Relaxed crystal structures

AgHg2BSe4 (I-4), relaxed in HSE06+D3:
{"group": "I-4", "cell": {"a": 5.701, "c": 11.336}, "sites": [["Ag", "2a", 0, 0, 0], ["Hg", "2b", 0, 0, 0.5], ["Hg", "2c", 0, 0.5, 0.25], ["B", "2d", 0, 0.5, 0.75], ["Se", "8g", 0.2011, 0.2918, 0.8579]]}

AgZn2AlSe4 (I-4), relaxed in HSE06+D3:
{"group": "I-4", "cell": {"a": 5.668, "c": 11.411}, "sites": [["Ag", "2a", 0, 0, 0], ["Zn", "2b", 0, 0, 0.5], ["Zn", "2c", 0, 0.5, 0.25], ["Al", "2d", 0, 0.5, 0.75], ["Se", "8g", 0.2566, 0.2676, 0.8683]]}

AgZn2AlTe4 (I-4), relaxed in HSE06+D3:
{"group": "I-4", "cell": {"a": 6.095, "c": 12.214}, "sites": [["Ag", "2a", 0, 0, 0], ["Zn", "2b", 0, 0, 0.5], ["Zn", "2c", 0, 0.5, 0.25], ["Al", "2d", 0, 0.5, 0.75], ["Te", "8g", 0.2556, 0.2605, 0.8716]]}

AgCuBeSiTe4 (I-4), relaxed in HSE06+D3:
{"group": "I-4", "cell": {"a": 5.963, "c": 11.33}, "sites": [["Ag", "2a", 0, 0, 0], ["Be", "2b", 0, 0, 0.5], ["Cu", "2c", 0, 0.5, 0.25], ["Si", "2d", 0, 0.5, 0.75], ["Te", "8g", 0.2674, 0.2765, 0.8746]]}

AgBe2GaTe4 (I-4), relaxed in HSE06+D3:
{"group": "I-4", "cell": {"a": 5.866, "c": 11.549}, "sites": [["Ag", "2a", 0, 0, 0], ["Be", "2b", 0, 0, 0.5], ["Be", "2c", 0, 0.5, 0.25], ["Ga", "2d", 0, 0.5, 0.75], ["Te", "8g", 0.2857, 0.2576, 0.8731]]}

AgAlSi2As4 (I-4), relaxed in HSE06+D3:
{"group": "I-4", "cell": {"a": 5.621, "c": 10.837}, "sites": [["Ag", "2a", 0, 0, 0], ["Si", "2b", 0, 0, 0.5], ["Al", "2c", 0, 0.5, 0.25], ["Si", "2d", 0, 0.5, 0.75], ["As", "8g", 0.2554, 0.2712, 0.8737]]}

SrAgCuSiTe4 (I-4), relaxed in HSE06+D3:
{"group": "I-4", "cell": {"a": 7.291, "c": 8.317}, "sites": [["Sr", "2a", 0, 0, 0], ["Si", "2b", 0, 0, 0.5], ["Ag", "2c", 0, 0.5, 0.25], ["Cu", "2d", 0, 0.5, 0.75], ["Te", "8g", 0.2121, 0.1885, 0.3356]]}

AgCuBeSiTe4 (I-4), relaxed in HSE06+D3:
{"group": "I-4", "cell": {"a": 5.745, "c": 12.256}, "sites": [["Be", "2a", 0, 0, 0], ["Si", "2b", 0, 0, 0.5], ["Ag", "2c", 0, 0.5, 0.25], ["Cu", "2d", 0, 0.5, 0.75], ["Te", "8g", 0.2325, 0.2558, 0.8837]]}

AgCuBeSiTe4 (Pc), relaxed in HSE06+D3:
{"group": "Pn", "cell": {"a": 8.389, "b": 7.034, "c": 6.831, "beta": 90.15}, "sites": [["Ag", "2a", 0.25, 0.3451, 0], ["Si", "2a", 0.7481, 0.3211, -0.0072], ["Cu", "2a", -0.002, 0.8366, -0.0021], ["Be", "2a", 0.5019, 0.824, -0.0064], ["Te", "2a", 0.2414, 0.3361, 0.3957], ["Te", "2a", 0.7575, 0.2937, 0.3595], ["Te", "2a", 0.0097, 0.8549, 0.3699], ["Te", "2a", 0.4874, 0.8316, 0.3475]]}

AgCuBeSiTe4 (P2), relaxed in HSE06+D3:
{"group": "P2", "cell": {"a": 5.984, "b": 11.299, "c": 5.966, "beta": 89.99}, "sites": [["Ag", "1a", 0, 0, 0], ["Si", "1d", 0.5, -0.0009, 0.5], ["Cu", "1c", 0.5, 0.2496, 0], ["Be", "1b", 0, 0.2486, 0.5], ["Cu", "1d", 0.5, 0.4901, 0.5], ["Si", "1a", 0, 0.4922, 0], ["Ag", "1b", 0, 0.7421, 0.5], ["Be", "1c", 0.5, 0.7414, 0], ["Te", "2e", 0.2861, 0.8663, 0.2431], ["Te", "2e", 0.7467, 0.134, 0.2762], ["Te", "2e", 0.2319, 0.365, 0.2557], ["Te", "2e", 0.7344, 0.6163, 0.2244]]}
